Relaxed structures from a DFT study of interstitial Cr in SiGe (F-43m)

They can include metastable forms and reference structures, such as a clean host or a free molecule. Learned potentials proposed many of the starting structures, and made any amorphous part.

A periodic cell (CrGe128Si128, charge +1, net moment 5 μB), relaxed in HSE06:
257
Lattice="-11.1025 11.1025 11.1025 11.1025 -11.1025 11.1025 11.1025 11.1025 -11.1025" pbc="T T T"
Si 9.727 9.702 -9.702
Ge 8.331 8.321 -8.321
Si 9.719 6.934 -6.934
Si 6.95 9.702 -6.926
Ge 8.325 5.55 -5.55
Ge 13.874 5.561 -5.561
Ge 11.103 8.329 -5.551
Ge 5.55 8.324 -5.542
Ge 8.328 11.103 -5.542
Ge 5.552 13.88 -5.542
Si 4.165 4.158 -4.158
Si 9.711 4.163 -4.163
Si 15.273 4.181 -4.181
Si 6.94 6.936 -4.158
Si 12.49 6.942 -4.163
Si 4.163 9.714 -4.158
Si 9.717 9.713 -4.159
Si 6.939 12.49 -4.158
Si 4.162 15.269 -4.159
Ge 2.776 2.773 -2.773
Ge 8.323 2.776 -2.776
Ge 13.825 2.828 -2.828
Ge 5.55 5.55 -2.773
Ge 11.092 5.561 -2.779
Ge 2.775 8.326 -2.772
Ge 8.324 8.329 -2.774
Ge 5.551 11.102 -2.772
Ge 2.778 13.876 -2.774
Si 15.202 1.451 -1.45
Si 4.164 1.387 -1.387
Si 9.708 1.387 -1.388
Si 1.391 4.166 -1.389
Si 6.938 4.163 -1.386
Si 12.472 4.181 -1.38
Si 4.164 6.939 -1.387
Si 9.709 6.944 -1.386
Si 1.388 9.716 -1.387
Si 6.938 9.715 -1.386
Si 4.164 12.49 -1.386
Si 1.392 15.261 -1.386
Ge 2.778 0 0
Ge 8.322 0 0
Ge 13.833 0 0
Cr 16.652 0 0
Ge 19.473 0 0
Ge 0.008 2.778 0.001
Ge 5.55 2.775 0
Ge 11.092 2.778 -0.001
Ge 16.653 2.82 0
Ge 2.777 5.552 0.001
Ge 8.324 5.552 0
Ge 13.875 5.56 -0.001
Ge 0.001 8.329 0.001
Ge 5.551 8.327 0
Ge 11.101 8.329 -0.001
Ge 2.776 11.103 0
Ge 8.326 11.102 0
Ge 0.001 13.876 0
Ge 5.551 13.878 0
Ge 2.777 16.652 0
Ge 0.008 19.427 -0.001
Si 4.164 -1.387 1.387
Si 9.708 -1.388 1.388
Si 1.392 1.388 1.388
Si 6.936 1.387 1.388
Si 12.476 1.4 1.4
Si -1.371 4.182 1.38
Si 4.163 4.163 1.387
Si 9.71 4.166 1.39
Si 15.253 4.176 1.4
Si 1.392 6.944 1.386
Si 6.937 6.939 1.387
Si 12.487 6.943 1.39
Si -1.388 9.715 1.387
Si 4.164 9.715 1.386
Si 9.714 9.716 1.387
Si 1.388 12.489 1.387
Si 6.938 12.49 1.386
Si -1.385 15.261 1.389
Si 4.164 15.265 1.387
Si 1.392 18.039 1.389
Si 15.202 -1.45 1.451
Si 18.103 1.45 1.45
Ge 2.776 -2.773 2.773
Ge 8.323 -2.776 2.777
Ge 13.825 -2.828 2.828
Ge 0.008 0.001 2.778
Ge 5.55 0 2.776
Ge 11.092 -0.001 2.778
Ge 16.653 0 2.82
Ge -2.725 2.828 2.827
Ge 2.777 2.776 2.776
Ge 8.324 2.773 2.774
Ge 13.872 2.78 2.781
Ge 0.009 5.561 2.779
Ge 5.551 5.55 2.774
Ge 11.101 5.552 2.774
Ge -2.775 8.33 2.776
Ge 2.778 8.329 2.774
Ge 8.327 8.326 2.773
Ge -0.001 11.103 2.774
Ge 5.551 11.103 2.772
Ge 2.775 13.879 2.773
Ge 8.324 13.876 2.774
Ge 0 16.653 2.774
Si 4.164 -4.159 4.159
Si 9.711 -4.163 4.163
Si 15.273 -4.181 4.182
Si 1.391 -1.389 4.166
Si 6.937 -1.387 4.163
Si 12.472 -1.38 4.181
Si -1.371 1.38 4.181
Si 4.163 1.387 4.163
Si 9.709 1.389 4.167
Si 15.253 1.4 4.177
Si -4.172 4.181 4.181
Si 1.39 4.163 4.163
Si 6.936 4.159 4.159
Si 12.485 4.168 4.168
Si -1.389 6.942 4.163
Si 4.162 6.936 4.16
Si 9.714 6.939 4.161
Si -4.165 9.715 4.163
Si 1.385 9.713 4.159
Si 6.939 9.715 4.158
Si -1.393 12.488 4.159
Si 4.163 12.49 4.158
Si -4.162 15.261 4.167
Si 1.388 15.266 4.161
Ge 8.33 5.542 5.542
Ge 5.552 8.325 5.542
Ge 11.112 8.323 5.542
Ge 2.773 11.104 5.543
Ge 8.329 11.102 5.542
Ge -0.01 13.882 5.542
Ge 5.55 13.881 5.542
Ge 8.324 -5.551 5.551
Ge 13.874 -5.561 5.561
Ge 5.55 -2.773 5.55
Ge 11.092 -2.78 5.561
Ge 2.777 0.001 5.553
Ge 8.324 -0.001 5.553
Ge 13.875 -0.001 5.56
Ge 0.009 2.779 5.561
Ge 5.551 2.773 5.55
Ge 11.101 2.774 5.552
Ge -2.772 5.561 5.561
Ge 2.777 5.55 5.551
Ge 13.879 5.552 5.552
Ge -5.551 8.329 5.553
Ge -0.001 8.328 5.551
Ge -2.778 11.103 5.55
Ge -5.552 13.876 5.553
Si 9.719 -6.934 6.935
Si 6.94 -4.159 6.936
Si 12.49 -4.163 6.942
Si 4.164 -1.387 6.939
Si 9.709 -1.386 6.944
Si 1.392 1.386 6.944
Si 6.937 1.387 6.94
Si 12.487 1.389 6.944
Si -1.389 4.163 6.942
Si 4.162 4.159 6.937
Si 9.714 4.161 6.94
Si -4.166 6.943 6.944
Si 1.383 6.934 6.935
Si 6.931 6.922 6.922
Si 12.493 6.939 6.94
Si -6.939 9.716 6.94
Si -1.393 9.713 6.937
Si 4.151 9.702 6.926
Si 9.732 9.723 6.921
Si -4.165 12.489 6.94
Si 1.369 12.482 6.922
Si 6.951 12.503 6.926
Ge 8.331 -8.321 8.322
Ge 11.103 -5.551 8.329
Ge 5.55 -5.542 8.325
Ge 2.775 -2.773 8.326
Ge 8.324 -2.774 8.33
Ge 0.001 0 8.329
Ge 5.551 0 8.327
Ge 11.101 -0.001 8.329
Ge -2.776 2.776 8.33
Ge 2.778 2.774 8.329
Ge 8.327 2.773 8.327
Ge 5.552 5.542 8.325
Ge 11.112 5.542 8.324
Ge -5.551 5.552 8.329
Ge -0.001 5.55 8.329
Ge -8.325 8.326 8.327
Ge -2.778 8.329 8.329
Ge 2.77 8.322 8.322
Ge 8.378 8.276 8.275
Ge -5.552 11.102 8.327
Ge -0.01 11.103 8.325
Ge 5.55 11.103 8.283
Si 9.727 -9.702 9.702
Si 6.95 -6.926 9.703
Si 4.163 -4.158 9.715
Si 9.717 -4.159 9.714
Si 1.388 -1.387 9.716
Si 6.938 -1.386 9.716
Si -1.388 1.386 9.715
Si 4.164 1.387 9.716
Si 9.714 1.387 9.716
Si -4.165 4.163 9.715
Si 1.385 4.159 9.713
Si 6.939 4.158 9.715
Si -6.939 6.939 9.716
Si -1.393 6.936 9.713
Si 4.15 6.926 9.702
Si 9.731 6.922 9.723
Si -9.71 9.714 9.715
Si -4.166 9.715 9.716
Si 1.374 9.702 9.703
Si 7 9.653 9.653
Ge 8.328 -5.542 11.103
Ge 5.551 -2.772 11.102
Ge 2.776 0 11.103
Ge 8.326 0 11.103
Ge -0.002 2.773 11.103
Ge 5.551 2.772 11.103
Ge -2.779 5.55 11.103
Ge 2.773 5.542 11.104
Ge 8.329 5.542 11.102
Ge -5.552 8.327 11.103
Ge -0.01 8.324 11.104
Ge 5.55 8.282 11.103
Si 6.939 -4.158 12.491
Si 4.164 -1.386 12.49
Si 1.388 1.387 12.489
Si 6.938 1.386 12.49
Si -1.393 4.159 12.488
Si 4.163 4.158 12.491
Si -4.165 6.939 12.489
Si 1.369 6.921 12.482
Si 6.951 6.925 12.503
Ge 5.552 -5.542 13.88
Ge 2.778 -2.774 13.876
Ge 0.001 -0.001 13.876
Ge 5.551 0 13.878
Ge 2.775 2.773 13.879
Ge 8.324 2.774 13.876
Ge -0.01 5.541 13.882
Ge 5.55 5.542 13.881
Ge -5.553 5.552 13.876
Si 4.162 -4.159 15.269
Si 1.392 -1.386 15.261
Si -1.385 1.389 15.261
Si 4.164 1.387 15.266
Si -4.162 4.166 15.261
Si 1.388 4.16 15.266
Ge 2.777 -0.001 16.653
Ge 0 2.774 16.653
Si 1.392 1.389 18.039
Ge 0.008 -0.001 19.427

A periodic cell (CrGe128Si128, charge +1, net moment 5 μB), relaxed in DD-r2SCAN (7.7% exact exchange):
257
Lattice="-11.0769 11.0769 11.0769 11.0769 -11.0769 11.0769 11.0769 11.0769 -11.0769" pbc="T T T"
Si 9.704 9.68 -9.68
Ge 8.312 8.302 -8.302
Si 9.696 6.918 -6.918
Si 6.934 9.68 -6.91
Ge 8.305 5.538 -5.538
Ge 13.842 5.548 -5.548
Ge 5.537 8.305 -5.53
Ge 11.077 8.309 -5.538
Ge 8.309 11.078 -5.53
Ge 5.538 13.849 -5.53
Si 9.689 4.154 -4.153
Si 15.238 4.171 -4.171
Si 12.461 6.926 -4.153
Si 4.155 4.149 -4.149
Si 6.924 6.92 -4.149
Si 4.153 9.692 -4.149
Si 9.694 9.691 -4.149
Si 6.922 12.462 -4.149
Si 4.151 15.234 -4.149
Ge 2.77 2.767 -2.767
Ge 8.304 2.77 -2.77
Ge 13.795 2.82 -2.82
Ge 5.537 5.537 -2.767
Ge 11.067 5.548 -2.773
Ge 2.768 8.307 -2.766
Ge 8.305 8.31 -2.768
Ge 5.538 11.077 -2.766
Ge 2.77 13.844 -2.768
Si 4.154 1.384 -1.384
Si 9.686 1.385 -1.385
Si 15.168 1.446 -1.446
Si 1.388 4.157 -1.386
Si 6.922 4.154 -1.383
Si 12.443 4.171 -1.377
Si 4.154 6.924 -1.384
Si 9.687 6.928 -1.382
Si 1.384 9.694 -1.384
Si 6.922 9.693 -1.383
Si 4.153 12.461 -1.383
Si 9.691 12.46 -1.384
Si 1.388 15.226 -1.382
Si 6.921 15.23 -1.384
Ge 2.771 0 0
Ge 8.304 0 0
Ge 13.803 0 0
Cr 16.614 0 0
Ge 19.426 0 0
Ge 0.008 2.772 0.001
Ge 5.538 2.769 0
Ge 11.067 2.772 -0.001
Ge 16.614 2.812 0
Ge 2.77 5.54 0
Ge 8.305 5.54 0
Ge 13.843 5.547 -0.001
Ge 0 8.31 0
Ge 5.538 8.308 0
Ge 11.075 8.31 0
Ge 2.769 11.077 0
Ge 8.306 11.077 0
Ge 0 13.844 0
Ge 5.538 13.846 0
Ge 2.77 16.614 0
Ge 0.008 19.382 -0.001
Si 4.154 -1.384 1.384
Si 9.686 -1.385 1.385
Si 15.168 -1.446 1.446
Si 1.389 1.385 1.385
Si 6.921 1.384 1.384
Si 12.448 1.397 1.397
Si 18.06 1.446 1.446
Si -1.368 4.171 1.377
Si 4.153 4.154 1.383
Si 9.687 4.157 1.386
Si 15.218 4.167 1.397
Si 1.388 6.928 1.382
Si 6.921 6.924 1.384
Si 12.458 6.928 1.386
Si 4.153 9.693 1.383
Si 9.691 9.694 1.384
Si 1.384 12.46 1.384
Si 6.922 12.461 1.383
Si -1.383 15.226 1.386
Si 4.154 15.23 1.384
Si 1.388 17.997 1.386
Ge 2.77 -2.767 2.767
Ge 8.304 -2.77 2.77
Ge 13.795 -2.819 2.82
Ge 0.008 0.001 2.772
Ge 5.538 0 2.769
Ge 11.067 -0.001 2.772
Ge 16.614 0 2.812
Ge -2.72 2.82 2.82
Ge 2.771 2.77 2.77
Ge 8.305 2.767 2.767
Ge 13.84 2.775 2.775
Ge 0.009 5.548 2.773
Ge 5.538 5.537 2.767
Ge 11.075 5.539 2.768
Ge -2.77 8.31 2.77
Ge 2.77 8.31 2.768
Ge 8.307 8.307 2.767
Ge -0.002 11.077 2.767
Ge 5.538 11.077 2.766
Ge 2.768 13.847 2.767
Ge 8.305 13.844 2.768
Ge 0 16.615 2.768
Si 4.155 -4.149 4.149
Si 6.92 4.149 4.149
Si 4.151 6.92 4.149
Si 1.381 9.691 4.149
Si 6.922 9.692 4.149
Si -1.39 12.459 4.149
Si 4.153 12.462 4.149
Si 9.689 -4.153 4.154
Si 15.238 -4.171 4.171
Si 1.388 -1.386 4.157
Si 6.922 -1.383 4.154
Si 12.443 -1.377 4.171
Si -1.368 1.377 4.171
Si 4.153 1.384 4.154
Si 9.687 1.386 4.157
Si 15.218 1.397 4.167
Si -4.163 4.171 4.171
Si 1.386 4.154 4.154
Si 12.456 4.159 4.159
Si -1.386 6.926 4.154
Si 9.691 6.924 4.151
Si -4.153 15.226 4.157
Si 1.384 15.23 4.151
Ge 8.305 -5.538 5.538
Ge 13.842 -5.548 5.548
Ge 5.537 -2.767 5.537
Ge 11.067 -2.773 5.548
Ge 2.77 0.001 5.54
Ge 8.305 0 5.54
Ge 13.843 -0.001 5.547
Ge 0.009 2.773 5.548
Ge 5.538 2.767 5.537
Ge 11.075 2.768 5.539
Ge -2.767 5.548 5.548
Ge 2.77 5.538 5.538
Ge 8.31 5.529 5.529
Ge 13.847 5.539 5.539
Ge -5.539 8.31 5.54
Ge -0.002 8.31 5.538
Ge 5.538 8.305 5.53
Ge 11.085 8.304 5.529
Ge -2.772 11.077 5.537
Ge 2.766 11.078 5.53
Ge 8.309 11.076 5.53
Ge -5.54 13.844 5.54
Ge -0.01 13.85 5.529
Ge 5.537 13.849 5.53
Si 9.696 -6.918 6.918
Si 12.461 -4.153 6.926
Si 6.924 -4.149 6.92
Si 4.154 -1.384 6.923
Si 9.687 -1.382 6.928
Si 1.388 1.383 6.928
Si 6.921 1.384 6.923
Si 12.458 1.386 6.928
Si 4.151 4.15 6.92
Si -1.386 4.154 6.926
Si 9.691 4.151 6.924
Si -4.157 6.928 6.928
Si 1.379 6.918 6.918
Si 6.914 6.906 6.906
Si 12.463 6.924 6.924
Si -6.923 9.694 6.923
Si -1.39 9.691 6.92
Si 4.141 9.68 6.91
Si 9.709 9.7 6.906
Si -4.155 12.46 6.924
Si 1.366 12.454 6.906
Si 6.934 12.474 6.91
Ge 8.312 -8.302 8.302
Ge 5.537 -5.53 8.305
Ge 11.077 -5.538 8.309
Ge 2.768 -2.766 8.307
Ge 8.305 -2.768 8.31
Ge 0 0.001 8.31
Ge 5.538 0 8.308
Ge 11.075 0 8.31
Ge -2.77 2.77 8.31
Ge 2.77 2.768 8.31
Ge 8.307 2.767 8.307
Ge -5.539 5.54 8.31
Ge -0.002 5.538 8.309
Ge 5.538 5.53 8.305
Ge 11.085 5.529 8.304
Ge -8.306 8.307 8.307
Ge -2.772 8.31 8.31
Ge 2.763 8.302 8.302
Ge 8.357 8.257 8.257
Ge -5.539 11.077 8.308
Ge -0.01 11.078 8.305
Ge 5.537 11.077 8.265
Si 6.984 9.631 9.631
Si 9.704 -9.68 9.68
Si 6.934 -6.91 9.68
Si 4.153 -4.149 9.692
Si 9.694 -4.149 9.691
Si 1.384 -1.384 9.694
Si 6.922 -1.383 9.693
Si 4.153 1.383 9.693
Si 9.691 1.384 9.694
Si 1.381 4.15 9.691
Si 6.922 4.149 9.692
Si -6.923 6.924 9.694
Si -1.39 6.92 9.691
Si 4.141 6.911 9.68
Si 9.709 6.906 9.7
Si -9.688 9.692 9.692
Si -4.156 9.693 9.693
Si 1.371 9.68 9.68
Ge 8.309 -5.53 11.078
Ge 5.538 -2.766 11.077
Ge 2.769 0 11.077
Ge 8.306 0 11.077
Ge -0.002 2.767 11.077
Ge 5.538 2.766 11.077
Ge -2.772 5.537 11.077
Ge 2.766 5.53 11.078
Ge 8.309 5.53 11.076
Ge -5.539 8.308 11.077
Ge -0.009 8.305 11.078
Ge 5.538 8.265 11.077
Si 6.922 -4.149 12.462
Si 4.153 -1.383 12.461
Si 9.691 -1.384 12.46
Si 1.384 1.384 12.46
Si 6.922 1.383 12.461
Si -1.39 4.149 12.459
Si 4.153 4.149 12.462
Si -4.155 6.924 12.46
Si 1.366 6.906 12.454
Si 6.934 6.91 12.474
Ge 5.538 -5.53 13.849
Ge 2.77 -2.768 13.844
Ge 0 0 13.844
Ge 5.538 0 13.846
Ge 2.768 2.767 13.847
Ge 8.305 2.768 13.844
Ge -5.54 5.54 13.844
Ge -0.01 5.529 13.85
Ge 5.537 5.53 13.849
Si 4.151 -4.149 15.234
Si 1.388 -1.382 15.226
Si 6.921 -1.384 15.23
Si -1.383 1.386 15.226
Si 4.154 1.384 15.23
Si -4.153 4.157 15.226
Si 1.384 4.151 15.23
Ge 2.77 0 16.614
Ge 0 2.768 16.615
Si 1.388 1.386 17.997
Ge 0.008 -0.001 19.382

A periodic cell (CrGe128Si128, charge +1, net moment 5 μB), relaxed in r2SCAN:
257
Lattice="-11.0934 11.0934 11.0934 11.0934 -11.0934 11.0934 11.0934 11.0934 -11.0934" pbc="T T T"
Si 9.718 9.695 -9.694
Ge 8.325 8.315 -8.314
Si 9.711 6.928 -6.928
Si 6.944 9.695 -6.921
Ge 13.862 5.556 -5.556
Ge 8.317 5.546 -5.546
Ge 5.545 8.318 -5.538
Ge 11.093 8.322 -5.546
Ge 8.321 11.094 -5.538
Ge 5.547 13.869 -5.538
Si 4.161 4.156 -4.156
Si 9.703 4.16 -4.159
Si 15.26 4.177 -4.177
Si 6.934 6.931 -4.156
Si 12.48 6.936 -4.16
Si 4.159 9.707 -4.155
Si 9.708 9.705 -4.156
Si 6.932 12.48 -4.155
Si 4.157 15.256 -4.156
Ge 2.774 2.771 -2.771
Ge 8.316 2.774 -2.774
Ge 13.817 2.823 -2.822
Ge 5.545 5.546 -2.771
Ge 11.083 5.556 -2.777
Ge 2.772 8.32 -2.771
Ge 8.317 8.322 -2.772
Ge 5.546 11.093 -2.77
Ge 2.774 13.865 -2.772
Si 4.161 1.386 -1.386
Si 9.701 1.387 -1.387
Si 15.193 1.446 -1.446
Si 1.39 4.163 -1.388
Si 6.932 4.16 -1.385
Si 12.462 4.177 -1.379
Si 4.16 6.934 -1.386
Si 9.701 6.938 -1.384
Si 1.386 9.708 -1.386
Si 6.932 9.707 -1.385
Si 4.16 12.48 -1.385
Si 9.705 12.479 -1.386
Si 1.39 15.249 -1.384
Si 6.931 15.253 -1.386
Ge 2.775 0 0
Ge 8.316 0 0
Ge 13.825 0 0
Cr 16.639 0 0
Ge 19.453 0 0
Ge 0.007 2.776 0.001
Ge 5.546 2.773 0
Ge 11.084 2.776 -0.001
Ge 16.639 2.814 0
Ge 2.774 5.548 0
Ge 8.317 5.548 0
Ge 13.864 5.555 -0.001
Ge 0 8.322 0
Ge 5.546 8.32 0
Ge 11.091 8.322 0
Ge 2.773 11.093 0
Ge 8.319 11.093 0
Ge 0 13.865 0
Ge 5.546 13.867 0
Ge 2.774 16.639 0
Ge 0.007 19.411 -0.001
Si 4.161 -1.386 1.386
Si 9.701 -1.387 1.387
Si 15.193 -1.446 1.446
Si 1.391 1.387 1.387
Si 6.931 1.386 1.386
Si 12.467 1.399 1.399
Si 18.085 1.446 1.446
Si -1.371 4.177 1.379
Si 4.16 4.16 1.386
Si 9.701 4.163 1.388
Si 15.24 4.172 1.399
Si 1.39 6.938 1.384
Si 6.931 6.934 1.386
Si 12.477 6.938 1.388
Si 4.16 9.707 1.385
Si 9.705 9.708 1.386
Si 1.386 12.479 1.386
Si 6.932 12.48 1.385
Si -1.385 15.249 1.388
Si 4.16 15.253 1.386
Si 1.39 18.024 1.388
Ge 2.774 -2.771 2.771
Ge 8.316 -2.774 2.774
Ge 13.817 -2.822 2.822
Ge 0.007 0.001 2.776
Ge 5.546 0 2.773
Ge 11.084 -0.001 2.776
Ge 16.639 0 2.814
Ge -2.725 2.823 2.822
Ge 2.775 2.774 2.774
Ge 8.317 2.771 2.771
Ge 13.86 2.779 2.779
Ge 5.546 5.546 2.771
Ge 11.092 5.548 2.772
Ge 0.008 5.556 2.777
Ge -2.774 8.323 2.774
Ge 2.774 8.322 2.772
Ge 8.32 8.32 2.771
Ge -0.002 11.094 2.771
Ge 5.546 11.093 2.77
Ge 2.772 13.867 2.771
Ge 8.317 13.865 2.772
Ge 0 16.639 2.772
Si 4.161 -4.156 4.156
Si 9.703 -4.16 4.16
Si 15.26 -4.177 4.177
Si 1.39 -1.388 4.163
Si 6.932 -1.385 4.16
Si 12.462 -1.379 4.177
Si -1.371 1.379 4.177
Si 4.16 1.386 4.16
Si 9.701 1.388 4.163
Si 15.24 1.399 4.172
Si -4.169 4.177 4.177
Si 1.388 4.16 4.16
Si 6.93 4.156 4.156
Si 12.474 4.165 4.165
Si -1.388 6.936 4.16
Si 4.157 6.931 4.156
Si 9.705 6.934 4.157
Si 1.383 9.705 4.156
Si 6.932 9.707 4.155
Si -1.392 12.478 4.156
Si 4.159 12.48 4.155
Si -4.159 15.249 4.163
Si 1.386 15.253 4.157
Ge 8.317 -5.546 5.546
Ge 5.545 -2.771 5.546
Ge 2.774 0 5.548
Ge 8.317 0 5.548
Ge 5.546 2.771 5.546
Ge 11.092 2.772 5.548
Ge 2.774 5.546 5.546
Ge 8.323 5.538 5.538
Ge 13.867 5.548 5.548
Ge -5.547 8.322 5.548
Ge -0.002 8.322 5.546
Ge 5.547 8.318 5.538
Ge 11.102 8.317 5.538
Ge -2.776 11.094 5.546
Ge 2.77 11.094 5.538
Ge 8.321 11.093 5.538
Ge -5.548 13.865 5.548
Ge -0.01 13.87 5.538
Ge 5.545 13.869 5.538
Ge 13.862 -5.556 5.556
Ge 11.083 -2.777 5.556
Ge 13.864 -0.001 5.555
Ge 0.008 2.777 5.556
Ge -2.771 5.556 5.556
Si 9.711 -6.928 6.928
Si 6.934 -4.156 6.931
Si 12.48 -4.16 6.936
Si 4.16 -1.386 6.934
Si 9.701 -1.384 6.938
Si 1.39 1.385 6.938
Si 6.931 1.386 6.934
Si 12.477 1.388 6.938
Si -1.388 4.16 6.936
Si 4.157 4.156 6.931
Si 9.705 4.157 6.934
Si -4.163 6.938 6.938
Si 1.381 6.928 6.928
Si 6.924 6.917 6.917
Si 12.482 6.934 6.934
Si -6.934 9.708 6.934
Si -1.392 9.705 6.931
Si 4.147 9.695 6.922
Si 9.723 9.715 6.917
Si -4.161 12.479 6.934
Si 1.369 12.472 6.917
Si 6.945 12.492 6.921
Ge 8.325 -8.314 8.315
Ge 5.545 -5.538 8.318
Ge 11.093 -5.546 8.322
Ge 2.772 -2.771 8.32
Ge 8.317 -2.772 8.322
Ge 0 0 8.322
Ge 5.546 0 8.32
Ge 11.091 0 8.322
Ge -2.774 2.774 8.323
Ge 2.774 2.772 8.322
Ge 8.32 2.771 8.32
Ge -5.547 5.548 8.322
Ge -0.002 5.546 8.322
Ge 5.547 5.539 8.318
Ge 11.102 5.538 8.316
Ge -8.318 8.32 8.32
Ge -2.776 8.322 8.322
Ge 2.767 8.315 8.315
Ge 8.368 8.271 8.271
Ge -5.548 11.093 8.32
Ge -0.009 11.094 8.318
Ge 5.546 11.094 8.279
Si 6.992 9.648 9.647
Si 9.718 -9.694 9.695
Si 6.945 -6.921 9.695
Si 4.159 -4.155 9.707
Si 9.708 -4.156 9.705
Si 1.386 -1.386 9.708
Si 6.932 -1.385 9.707
Si 4.16 1.385 9.707
Si 9.705 1.386 9.708
Si 1.383 4.156 9.705
Si 6.932 4.155 9.707
Si -6.934 6.934 9.708
Si -1.392 6.931 9.705
Si 4.147 6.922 9.695
Si 9.723 6.917 9.715
Si -9.703 9.707 9.707
Si -4.163 9.707 9.707
Si 1.374 9.695 9.695
Ge 8.321 -5.538 11.094
Ge 5.546 -2.77 11.093
Ge 2.773 0 11.093
Ge 8.319 0 11.093
Ge -0.002 2.771 11.094
Ge 5.546 2.77 11.093
Ge -2.776 5.546 11.094
Ge 2.77 5.538 11.094
Ge 8.321 5.538 11.093
Ge -5.548 8.32 11.094
Ge -0.009 8.318 11.094
Ge 5.546 8.279 11.093
Si 6.932 -4.155 12.48
Si 4.16 -1.385 12.48
Si 9.705 -1.386 12.479
Si 1.386 1.386 12.479
Si 6.932 1.385 12.48
Si -1.392 4.156 12.478
Si 4.159 4.155 12.48
Si -4.161 6.934 12.479
Si 1.369 6.917 12.472
Si 6.944 6.921 12.492
Ge 5.547 -5.538 13.869
Ge 2.775 -2.772 13.865
Ge 0 0 13.865
Ge 5.546 0 13.866
Ge 2.772 2.771 13.867
Ge 8.317 2.772 13.865
Ge -5.548 5.548 13.865
Ge -0.01 5.538 13.87
Ge 5.545 5.538 13.869
Si 1.39 -1.384 15.249
Si -1.385 1.388 15.249
Si -4.159 4.163 15.249
Si 4.157 -4.156 15.256
Si 6.931 -1.386 15.253
Si 4.16 1.386 15.253
Si 1.386 4.157 15.253
Ge 2.775 0 16.639
Ge 0 2.772 16.639
Si 1.39 1.388 18.024
Ge 0.007 -0.001 19.411
